Relaxed crystal structures

SrTa2O3(PO4)2 (R-3m), relaxed in r2SCAN:
{"group": "R-3m", "cell": {"a": 5.267, "c": 27.818}, "sites": [["Sr", "3a", 0, 0, 0], ["Ta", "6c", 0, 0, 0.1271], ["P", "6c", 0, 0, 0.3937], ["O", "6c", 0, 0, 0.3399], ["O", "9d", 0.5, 0, 0.5], ["O", "18h", 0.1594, 0.8406, 0.5867]]}

Sr3PbI8 (P63mc), relaxed in r2SCAN:
{"group": "P6_3mc", "cell": {"a": 9.596, "c": 14.656}, "sites": [["Sr", "6c", 0.1676, 0.8324, 0], ["Pb", "2b", "1/3", "2/3", 0.262], ["I", "2a", 0, 0, 0.1204], ["I", "2b", "1/3", "2/3", 0.8763], ["I", "6c", 0.164, 0.836, 0.3783], ["I", "6c", 0.4896, 0.5104, 0.1326]]}

Sr3PbI8 (P-1), relaxed in r2SCAN:
{"group": "P-1", "cell": {"a": 15.392, "b": 8.276, "c": 7.967, "alpha": 90.17, "beta": 89.33, "gamma": 90.27}, "sites": [["Pb", "2i", 0.1111, 0.4359, 0.284], ["Sr", "2i", 0.3882, 0.5503, 0.7765], ["Sr", "2i", 0.8938, 0.9501, 0.2236], ["Sr", "2i", 0.6115, 0.0511, 0.7213], ["I", "2i", 0.2016, 0.1092, 0.163], ["I", "2i", 0.2955, 0.8921, 0.6634], ["I", "2i", 0.7968, 0.6105, 0.3503], ["I", "2i", 0.7069, 0.3925, 0.8401], ["I", "2i", 0.9671, 0.2687, 0.0082], ["I", "2i", 0.5323, 0.7331, 0.5045], ["I", "2i", 0.0341, 0.7674, 0.4922], ["I", "2i", 0.4675, 0.2334, 0.995]]}

BaSr2PbF8 (I4/mmm), relaxed in r2SCAN:
{"group": "I4/mmm", "cell": {"a": 5.914, "c": 11.897}, "sites": [["Ba", "2a", 0, 0, 0], ["Sr", "4d", 0, 0.5, 0.25], ["Pb", "2b", 0, 0, 0.5], ["F", "16m", 0.2447, 0.2447, 0.3697]]}

KSr2BiF8 (I4/mmm), relaxed in r2SCAN:
{"group": "I4/mmm", "cell": {"a": 5.855, "c": 11.367}, "sites": [["K", "2a", 0, 0, 0], ["Sr", "4d", 0, 0.5, 0.25], ["Bi", "2b", 0, 0, 0.5], ["F", "16m", 0.2313, 0.2313, 0.3746]]}

SrF2 (Fm-3m), no spin, relaxed in r2SCAN:
{"group": "Fm-3m", "cell": {"a": 5.788}, "sites": [["Sr", "4a", 0, 0, 0], ["F", "8c", 0.25, 0.25, 0.25]]}

Sr3PbCl8 (I4/mmm), relaxed in r2SCAN:
{"group": "I4/mmm", "cell": {"a": 6.994, "c": 13.988}, "sites": [["Sr", "2a", 0, 0, 0], ["Sr", "4d", 0, 0.5, 0.25], ["Pb", "2b", 0, 0, 0.5], ["Cl", "16m", 0.2497, 0.2497, 0.1252]]}

Sr3SnCl8 (I4/mmm), relaxed in r2SCAN:
{"group": "I4/mmm", "cell": {"a": 6.97, "c": 13.938}, "sites": [["Sr", "2a", 0, 0, 0], ["Sr", "4d", 0, 0.5, 0.25], ["Sn", "2b", 0, 0, 0.5], ["Cl", "16m", 0.2488, 0.2488, 0.3755]]}

BaSr2PbF8 (R-3m), relaxed in r2SCAN:
{"group": "R-3m", "cell": {"a": 4.195, "c": 40.997}, "sites": [["Ba", "3a", 0, 0, 0], ["Pb", "3b", 0, 0, 0.5], ["Sr", "6c", 0, 0, 0.248], ["F", "6c", 0, 0, 0.0659], ["F", "6c", 0, 0, 0.1874], ["F", "6c", 0, 0, 0.309], ["F", "6c", 0, 0, 0.4378]]}
